Relaxed structures from a DFT study of MgO (Fm-3m); in shear on (111) along [-1-12]

They can include metastable forms, forms that only their symmetry keeps from distorting, and reference structures, such as a clean host or a free molecule. Many lattices were held, and may come from another functional.

The crystal (MgO), relaxed in r2SCAN with its shear strain held at 1.4% and its other strains free:
{"group": "C2/m", "cell": {"a": 5.144, "b": 2.963, "c": 2.949, "beta": 124.75}, "sites": [["Mg", "2a", 0, 0, 0], ["O", "2d", 0, 0.5, 0.5]]}

The crystal (MgO), relaxed in r2SCAN with its shear strain held at 3.5% and its other strains free:
{"group": "C2/m", "cell": {"a": 5.155, "b": 2.958, "c": 2.924, "beta": 123.97}, "sites": [["Mg", "2a", 0, 0, 0], ["O", "2d", 0, 0.5, 0.5]]}

The crystal (MgO), relaxed in r2SCAN with its shear strain held at 7% and its other strains free:
{"group": "C2/m", "cell": {"a": 5.177, "b": 2.95, "c": 2.888, "beta": 122.61}, "sites": [["Mg", "2a", 0, 0, 0], ["O", "2d", 0, 0.5, 0.5]]}

The crystal (MgO), relaxed in r2SCAN with its shear strain held at 10.5% and its other strains free:
{"group": "C2/m", "cell": {"a": 5.205, "b": 2.942, "c": 2.858, "beta": 121.21}, "sites": [["Mg", "2a", 0, 0, 0], ["O", "2d", 0, 0.5, 0.5]]}

The crystal (MgO), relaxed in r2SCAN with its shear strain held at 14% and its other strains free:
{"group": "C2/m", "cell": {"a": 5.237, "b": 2.933, "c": 2.834, "beta": 119.76}, "sites": [["Mg", "2a", 0, 0, 0], ["O", "2d", 0, 0.5, 0.5]]}

The crystal (MgO), relaxed in r2SCAN with its shear strain held at 17.5% and its other strains free:
{"group": "C2/m", "cell": {"a": 5.274, "b": 2.925, "c": 2.815, "beta": 118.3}, "sites": [["Mg", "2a", 0, 0, 0], ["O", "2d", 0, 0.5, 0.5]]}

The crystal (MgO), relaxed in r2SCAN with its shear strain held at 21% and its other strains free:
{"group": "C2/m", "cell": {"a": 5.317, "b": 2.917, "c": 2.8, "beta": 116.83}, "sites": [["Mg", "2a", 0, 0, 0], ["O", "2d", 0, 0.5, 0.5]]}

The crystal (MgO), relaxed in r2SCAN with its shear strain held at 24.5% and its other strains free:
{"group": "C2/m", "cell": {"a": 5.363, "b": 2.91, "c": 2.79, "beta": 115.35}, "sites": [["Mg", "2a", 0, 0, 0], ["O", "2d", 0, 0.5, 0.5]]}

The crystal (MgO), relaxed in r2SCAN with its shear strain held at 31.5% and its other strains free:
{"group": "C2/m", "cell": {"a": 5.469, "b": 2.895, "c": 2.775, "beta": 112.45}, "sites": [["Mg", "2a", 0, 0, 0], ["O", "2d", 0, 0.5, 0.5]]}

The crystal (MgO), relaxed in r2SCAN with its shear strain held at 35% and its other strains free:
{"group": "C2/m", "cell": {"a": 5.529, "b": 2.888, "c": 2.771, "beta": 111.04}, "sites": [["Mg", "2a", 0, 0, 0], ["O", "2d", 0, 0.5, 0.5]]}

The crystal (MgO), relaxed in r2SCAN with its shear strain held at 28% and its other strains free:
{"group": "C2/m", "cell": {"a": 5.414, "b": 2.903, "c": 2.781, "beta": 113.9}, "sites": [["Mg", "2a", 0, 0, 0], ["O", "2d", 0, 0.5, 0.5]]}

The crystal (MgO), relaxed in PBEsol with its shear strain held at 1.4% and its other strains free:
{"group": "C2/m", "cell": {"a": 5.163, "b": 2.974, "c": 2.959, "beta": 124.75}, "sites": [["Mg", "2a", 0, 0, 0], ["O", "2d", 0, 0.5, 0.5]]}

The crystal (MgO), relaxed in PBEsol with its shear strain held at 3.5% and its other strains free:
{"group": "C2/m", "cell": {"a": 5.173, "b": 2.969, "c": 2.934, "beta": 123.96}, "sites": [["Mg", "2a", 0, 0, 0], ["O", "2d", 0, 0.5, 0.5]]}

The crystal (MgO), relaxed in PBEsol with its shear strain held at 7% and its other strains free:
{"group": "C2/m", "cell": {"a": 5.195, "b": 2.961, "c": 2.898, "beta": 122.6}, "sites": [["Mg", "2a", 0, 0, 0], ["O", "2d", 0, 0.5, 0.5]]}

The crystal (MgO), relaxed in PBEsol with its shear strain held at 10.5% and its other strains free:
{"group": "C2/m", "cell": {"a": 5.222, "b": 2.953, "c": 2.868, "beta": 121.19}, "sites": [["Mg", "2a", 0, 0, 0], ["O", "2d", 0, 0.5, 0.5]]}

The crystal (MgO), relaxed in PBEsol with its shear strain held at 14% and its other strains free:
{"group": "C2/m", "cell": {"a": 5.252, "b": 2.945, "c": 2.844, "beta": 119.73}, "sites": [["Mg", "2a", 0, 0, 0], ["O", "2d", 0, 0.5, 0.5]]}

The crystal (MgO), relaxed in PBEsol with its shear strain held at 17.5% and its other strains free:
{"group": "C2/m", "cell": {"a": 5.287, "b": 2.937, "c": 2.825, "beta": 118.25}, "sites": [["Mg", "2a", 0, 0, 0], ["O", "2d", 0, 0.5, 0.5]]}

The crystal (MgO), relaxed in PBEsol with its shear strain held at 21% and its other strains free:
{"group": "C2/m", "cell": {"a": 5.326, "b": 2.93, "c": 2.81, "beta": 116.76}, "sites": [["Mg", "2a", 0, 0, 0], ["O", "2d", 0, 0.5, 0.5]]}

The crystal (MgO), relaxed in PBEsol with its shear strain held at 24.5% and its other strains free:
{"group": "C2/m", "cell": {"a": 5.369, "b": 2.922, "c": 2.798, "beta": 115.26}, "sites": [["Mg", "2a", 0, 0, 0], ["O", "2d", 0, 0.5, 0.5]]}

The crystal (MgO), relaxed in PBEsol with its shear strain held at 31.5% and its other strains free:
{"group": "C2/m", "cell": {"a": 5.465, "b": 2.909, "c": 2.784, "beta": 112.28}, "sites": [["Mg", "2a", 0, 0, 0], ["O", "2d", 0, 0.5, 0.5]]}

The crystal (MgO), relaxed in PBEsol with its shear strain held at 35% and its other strains free:
{"group": "C2/m", "cell": {"a": 5.517, "b": 2.903, "c": 2.78, "beta": 110.82}, "sites": [["Mg", "2a", 0, 0, 0], ["O", "2d", 0, 0.5, 0.5]]}

The crystal (MgO), relaxed in PBEsol with its shear strain held at 28% and its other strains free:
{"group": "C2/m", "cell": {"a": 5.416, "b": 2.916, "c": 2.79, "beta": 113.77}, "sites": [["Mg", "2a", 0, 0, 0], ["O", "2d", 0, 0.5, 0.5]]}

The crystal (MgO), relaxed in RPBE with its shear strain held at 1.4% and its other strains free:
{"group": "C2/m", "cell": {"a": 5.263, "b": 3.029, "c": 3.016, "beta": 124.77}, "sites": [["Mg", "2a", 0, 0, 0], ["O", "2d", 0, 0.5, 0.5]]}

The crystal (MgO), relaxed in RPBE with its shear strain held at 3.5% and its other strains free:
{"group": "C2/m", "cell": {"a": 5.279, "b": 3.021, "c": 2.991, "beta": 124.01}, "sites": [["Mg", "2a", 0, 0, 0], ["O", "2d", 0, 0.5, 0.5]]}

The crystal (MgO), relaxed in RPBE with its shear strain held at 7% and its other strains free:
{"group": "C2/m", "cell": {"a": 5.311, "b": 3.01, "c": 2.955, "beta": 122.71}, "sites": [["Mg", "2a", 0, 0, 0], ["O", "2d", 0, 0.5, 0.5]]}

The crystal (MgO), relaxed in RPBE with its shear strain held at 10.5% and its other strains free:
{"group": "C2/m", "cell": {"a": 5.349, "b": 2.998, "c": 2.926, "beta": 121.37}, "sites": [["Mg", "2a", 0, 0, 0], ["O", "2d", 0, 0.5, 0.5]]}

The crystal (MgO), relaxed in RPBE with its shear strain held at 14% and its other strains free:
{"group": "C2/m", "cell": {"a": 5.394, "b": 2.987, "c": 2.902, "beta": 120.01}, "sites": [["Mg", "2a", 0, 0, 0], ["O", "2d", 0, 0.5, 0.5]]}

The crystal (MgO), relaxed in RPBE with its shear strain held at 17.5% and its other strains free:
{"group": "C2/m", "cell": {"a": 5.445, "b": 2.976, "c": 2.883, "beta": 118.64}, "sites": [["Mg", "2a", 0, 0, 0], ["O", "2d", 0, 0.5, 0.5]]}

The crystal (MgO), relaxed in RPBE with its shear strain held at 21% and its other strains free:
{"group": "C2/m", "cell": {"a": 5.502, "b": 2.966, "c": 2.868, "beta": 117.27}, "sites": [["Mg", "2a", 0, 0, 0], ["O", "2d", 0, 0.5, 0.5]]}

The crystal (MgO), relaxed in RPBE with its shear strain held at 28% and its other strains free:
{"group": "C2/m", "cell": {"a": 5.633, "b": 2.947, "c": 2.849, "beta": 114.56}, "sites": [["Mg", "2a", 0, 0, 0], ["O", "2d", 0, 0.5, 0.5]]}

The crystal (MgO), relaxed in RPBE with its shear strain held at 31.5% and its other strains free:
{"group": "C2/m", "cell": {"a": 5.707, "b": 2.938, "c": 2.843, "beta": 113.25}, "sites": [["Mg", "2a", 0, 0, 0], ["O", "2d", 0, 0.5, 0.5]]}

The crystal (MgO), relaxed in RPBE with its shear strain held at 24.5% and its other strains free:
{"group": "C2/m", "cell": {"a": 5.565, "b": 2.956, "c": 2.857, "beta": 115.91}, "sites": [["Mg", "2a", 0, 0, 0], ["O", "2d", 0, 0.5, 0.5]]}
